Relaxed crystal structures

MnSnO3 (R3c), relaxed in r2SCAN+U:
{"group": "R3c", "cell": {"a": 5.393, "c": 14.074}, "sites": [["Mn", "6a", 0, 0, 0.2859], ["Sn", "6a", 0, 0, 0.0045], ["O", "18b", 0.0497, 0.3543, 0.0743]]}

MnSnO4 (P21/c), relaxed in r2SCAN+U:
{"group": "P2_1/c", "cell": {"a": 5.459, "b": 4.609, "c": 5.474, "beta": 111.83}, "sites": [["Mn", "2a", 0, 0, 0], ["Sn", "2d", 0.5, 0, 0.5], ["O", "4e", 0.8622, 0.2915, 0.1705], ["O", "4e", 0.6636, 0.6703, 0.3674]]}

MnSnO4 (I41md), relaxed in r2SCAN+U:
{"group": "I4_1md", "cell": {"a": 6.478, "c": 6.119}, "sites": [["Mn", "4a", 0, 0, 0], ["Sn", "4a", 0, 0, 0.4963], ["O", "8b", 0, 0.303, 0.0107], ["O", "8b", 0, 0.3102, 0.4804]]}

Mn2O(PO4) (C2/c), relaxed in r2SCAN:
{"group": "C2/c", "cell": {"a": 8.028, "b": 7.521, "c": 7.055, "beta": 120.79}, "sites": [["Mn", "4b", 0, 0.5, 0], ["Mn", "4c", 0.25, 0.25, 0], ["P", "4e", 0, 0.1303, 0.25], ["O", "4e", 0, 0.5999, 0.25], ["O", "8f", 0.0387, 0.2537, 0.1002], ["O", "8f", 0.82, 0.0149, 0.1215]]}

MnPO4 (C2/c), relaxed in r2SCAN+U:
{"group": "C2/c", "cell": {"a": 5.284, "b": 7.711, "c": 6.524, "beta": 95.71}, "sites": [["Mn", "4a", 0, 0, 0], ["P", "4e", 0, 0.3463, 0.25], ["O", "8f", 0.0032, 0.2389, 0.0546], ["O", "8f", 0.2599, 0.9643, 0.2324]]}
